Relaxed surfaces of Cu2SnTe3 (Imm2)

Miller indices refer to the conventional cell with roughly a = 4.4 Å, b = 13.1 Å, c = 6.1 Å. A slab's termination, or an adsorbate's site, needn't be the most stable one. Unless it was free, the lattice is the bulk crystal's, which may come from another functional.

A (101) slab with H added as an adsorbate (4 Cu, 1 H, 2 Sn and 6 Te atoms), relaxed in RPBE with the first 6 atoms held:
13
Lattice="3.8205 6.6338 0 -7.6696 0 0 0 0 18.9173" pbc="T T F"
Sn 3.738 6.49 5.597
Cu -3.831 2.182 6.416
Cu -0.039 4.415 6.416
Te 1.351 2.345 6.696
Te -2.483 4.231 6.897
Te 1.056 6.609 6.897
Cu -2.661 0.113 9.545
Cu -2.416 4.389 9.545
Sn 1.171 2.033 9.599
Te 2.629 4.564 10.158
Te -1.453 2.192 10.604
Te -1.224 6.477 10.604
H 2.524 4.382 11.831

A (121) slab (20 Cu, 10 Sn and 30 Te atoms), relaxed in r2SCAN+rVV10 with the first 28 atoms held:
60
Lattice="9.6525 0 0 0.0169 11.3417 0 0 0 29.8165" pbc="T T F"
Sn 9.601 0.132 11.437
Sn 4.783 5.803 11.437
Te 6.826 3.903 12.036
Te 2.008 9.574 12.036
Cu 5.773 1.589 12.407
Cu 0.956 7.26 12.407
Te 7.57 0.024 13.327
Te 2.753 5.694 13.327
Cu 1.984 3.252 13.395
Cu 6.819 8.923 13.395
Te 3.953 1.833 14.193
Te 8.788 7.504 14.193
Sn 7.707 4.969 14.531
Sn 2.89 10.64 14.531
Te 0.098 3.069 15.129
Te 4.932 8.74 15.129
Cu 8.698 0.755 15.5
Cu 3.88 6.426 15.5
Te 5.677 4.86 16.421
Te 0.859 10.531 16.421
Cu 4.908 2.418 16.489
Cu 0.091 8.089 16.489
Te 6.878 0.999 17.286
Te 2.06 6.67 17.286
Sn 0.979 4.135 17.625
Sn 5.814 9.806 17.625
Te 3.022 2.235 18.223
Te 7.857 7.906 18.223
Te 6.075 7.67 7.277
Sn 6.615 0.879 7.914
Sn 1.738 6.489 7.888
Te 7.81 3.5 8.049
Te 3.545 8.803 7.986
Cu 6.109 5.311 8.054
Te 3.824 4.734 9.018
Te 8.763 10.473 8.966
Cu 7.614 8.139 9.283
Cu 3.163 2.529 10.015
Te 9.572 6.657 10.145
Te 4.843 0.736 10.204
Cu 8.69 4.257 10.3
Cu 3.914 9.682 10.34
Te 0.954 2.719 11.131
Te 5.905 8.32 11.18
Cu 1.763 0.052 18.634
Cu 6.768 5.615 18.596
Te 8.493 3.912 19.43
Te 3.638 9.736 19.405
Cu 2.933 7.224 19.64
Cu 7.614 1.469 19.709
Te 4.827 5.574 20.229
Te 0.042 0.206 20.482
Cu 0.276 5.399 20.702
Sn 8.813 8.955 20.739
Sn 3.386 3.122 21.016
Cu 4.942 7.977 20.96
Cu 5.327 10.454 21.184
Te 5.751 1.566 21.45
Te 1.28 7.38 21.655
Te 6.691 8.817 22.536

A (130) slab (20 Cu, 10 Sn and 30 Te atoms), relaxed in r2SCAN+rVV10:
60
Lattice="6.0457 0 0 0 18.3339 0 0 0 29.6206" pbc="T T F"
Sn 5.037 7.098 8.004
Te 4.511 10.533 8.523
Te 1.703 1.334 8.592
Te 4.314 4.338 8.632
Cu 0.116 12.301 8.597
Te 1.7 14.132 8.616
Te 1.652 7.602 8.739
Te 4.559 16.715 8.732
Cu 0.692 17.599 9.52
Cu 0.014 9.112 10.049
Sn 3.177 12.362 10.131
Sn 0.17 3.029 10.17
Cu 3.121 6.045 10.177
Cu 3.093 18.186 10.2
Cu 0.019 15.334 10.266
Te 4.728 7.497 11.611
Te 1.342 10.72 11.652
Te 4.38 1.476 11.77
Te 1.732 16.612 11.775
Te 1.688 4.664 11.853
Te 4.759 13.87 11.907
Cu 0.02 6.027 13.203
Sn 3.178 9.188 13.186
Cu 3.041 3.05 13.294
Cu 0.077 12.227 13.287
Sn 0.16 18.317 13.35
Cu 3.131 15.152 13.36
Te 4.708 4.427 14.658
Te 1.338 7.63 14.728
Te 1.677 13.593 14.74
Te 4.7 10.829 14.88
Te 4.361 16.792 14.893
Te 1.685 1.66 14.962
Cu 0.018 3.038 16.327
Sn 3.183 6.104 16.271
Cu 0.108 9.27 16.26
Cu 3.1 12.194 16.334
Cu 3.043 0.061 16.418
Sn 0.156 15.233 16.434
Te 1.737 10.551 17.714
Te 4.711 1.424 17.767
Te 4.754 7.809 17.846
Te 1.357 4.612 17.851
Te 4.365 13.701 17.969
Te 1.705 16.924 18.01
Cu 0.098 0.042 19.443
Cu 0.07 6.235 19.421
Cu 3.041 9.088 19.354
Sn 3.193 3.059 19.451
Sn 0.154 12.06 19.49
Cu 3.037 15.31 19.572
Cu 3.715 6.822 20.101
Te 1.536 7.707 20.888
Te 4.675 16.819 20.882
Te 1.291 1.75 20.988
Te 4.725 4.753 21.029
Te 4.723 10.289 21.005
Cu 3.139 12.121 21.023
Te 1.488 13.889 21.097
Sn 2.014 17.323 21.617

A (132) slab (10 Cu, 5 Sn and 15 Te atoms), relaxed in r2SCAN+rVV10 with the first 6 atoms held:
30
Lattice="7.452 0 0 -0.0729 10.5745 0 0 0 23.2087" pbc="T T F"
Te 6.243 6.296 11.438
Cu 3.69 0.024 11.543
Te 3.492 2.571 11.598
Cu 1.234 7.074 11.588
Sn 6.122 3.455 11.681
Te 1.26 9.622 11.771
Sn 1.354 6.701 7.02
Te 1.096 9.642 7.077
Te 6.007 6.231 7.261
Te 3.743 2.573 7.398
Cu 3.277 0.186 7.821
Cu 5.79 3.845 7.925
Te 0.129 2.754 9.322
Cu 2.626 3.563 9.394
Cu 4.861 7.008 9.39
Te 4.667 9.58 9.474
Sn 7.344 10.434 9.457
Te 2.475 6.114 9.597
Te 4.945 9.897 13.607
Te 2.248 6.047 13.702
Cu 2.513 3.49 13.768
Sn 4.862 7.071 13.824
Cu -0.027 10.55 13.776
Te 0.129 2.542 13.9
Cu 5.845 3.759 15.267
Cu 0.835 7.399 15.274
Te 3.666 2.705 15.89
Te 1.085 9.785 15.916
Te 6.236 6.139 16.01
Sn 3.86 10.466 16.286

A (172) slab (14 Cu, 7 Sn and 21 Te atoms), relaxed in r2SCAN+rVV10 with the first 15 atoms held:
42
Lattice="10.5748 0 0 -3.405 10.8185 0 0 0 24.0771" pbc="T T F"
Te 8.08 4.261 10.286
Te 7.83 0.116 10.47
Sn -3.31 10.71 10.638
Te 4.572 6.334 10.995
Cu 7.12 6.521 11.016
Cu 7.069 2.304 11.581
Te 4.52 2.271 11.766
Te 0.866 8.945 11.951
Sn 3.705 8.72 12.118
Te 1.013 4.344 12.475
Cu 3.561 4.531 12.496
Cu 3.509 0.314 13.061
Te 0.961 0.281 13.246
Te 7.881 6.955 13.431
Sn 0.146 6.73 13.598
Te 4.478 8.053 6.969
Te 4.3 3.957 7.503
Sn 6.915 5.108 7.798
Te 1.069 10.238 7.95
Cu 3.474 9.718 8.489
Cu 3.614 6.261 8.583
Te 1.066 6.14 8.684
Cu 5.921 7.396 8.889
Te 0.844 2.049 8.98
Sn 3.684 1.797 9.155
Te -2.355 8.353 9.488
Cu 0.303 8.376 9.507
Cu 0.088 4.289 10.085
Te 8.068 2.566 13.936
Cu 0.074 2.538 14.031
Te 4.701 9.114 14.715
Cu 7.323 9.152 14.683
Cu 6.982 0.526 14.859
Te 4.368 4.863 14.901
Cu 3.279 7.105 15.348
Te 4.554 0.524 15.4
Sn 7.269 4.893 15.482
Cu -0.292 9.399 16.131
Te 0.896 7.184 16.195
Te 0.806 2.2 16.472
Sn 3.631 2.796 16.897
Te -2.513 10.171 16.914

A (121) slab (10 Cu, 5 Sn and 15 Te atoms), relaxed in r2SCAN+rVV10 with the first 12 atoms held:
30
Lattice="7.452 0 0 1.1897 7.3453 0 0 0 28.9512" pbc="T T F"
Cu 1.234 6.129 11.541
Te 7.522 1.167 12.462
Cu 2.428 2.167 12.53
Te 2.23 4.586 13.327
Sn 4.86 5.408 13.666
Te 3.79 0.85 14.264
Cu 6.234 1.55 14.635
Te 6.26 3.933 15.556
Cu 1.165 4.933 15.624
Te 7.229 0.007 16.421
Sn 2.407 0.829 16.76
Te 2.528 3.616 17.358
Sn 1.232 7.133 7.179
Te 6.111 6.11 7.289
Te 7.352 2.657 8.002
Cu 2.039 3.397 9.051
Te 2.531 5.828 9.374
Cu 4.937 6.715 9.416
Te 3.512 1.774 10.253
Sn 6.156 2.644 10.514
Te 6.259 5.43 11.193
Cu 4.988 4.108 17.73
Te 5.048 6.575 18.545
Cu 6.255 0.336 18.816
Te 6.082 2.829 19.607
Sn 1.28 3.664 19.936
Cu 4.315 1.126 20.238
Cu 3.329 7.335 20.318
Te 1.105 6.316 20.723
Te 2.576 2.059 21.772

A (011) slab (12 Cu, 6 Sn and 18 Te atoms), relaxed in r2SCAN+rVV10 with the first 18 atoms held:
36
Lattice="4.3381 0 0 0 14.2588 0 0 0 30.7061" pbc="T T F"
Te 2.169 5.736 11.453
Te 0 12.866 11.453
Cu 0 6.423 12.615
Cu 2.169 13.552 12.615
Te 2.169 1.848 12.89
Te 0 8.977 12.89
Sn 0 2.634 14.569
Sn 2.169 9.763 14.569
Te 0 5.382 14.956
Te 2.169 12.512 14.956
Cu 2.169 5.836 16.228
Cu 0 12.965 16.228
Te 0 1.17 16.928
Te 2.169 8.3 16.928
Cu 2.169 1.857 18.091
Cu 0 8.986 18.091
Te 2.169 4.411 18.366
Te 0 11.54 18.366
Te 0 6.718 7.35
Te 2.169 13.532 7.361
Cu 0 4.406 8.02
Sn 0 14.161 8.99
Sn 2.169 7.317 9.146
Te 2.169 10.023 9.415
Te 0 2.63 9.637
Cu 0 10.387 10.728
Cu 2.169 3.291 10.794
Sn 0 5.238 20.021
Sn 2.169 12.081 20.163
Te 2.169 0.667 20.352
Te 0 7.981 20.475
Cu 0 1.62 21.287
Cu 2.169 8.851 21.336
Cu 2.169 2.716 21.963
Te 0 3.902 22.538
Te 2.169 10.978 22.591
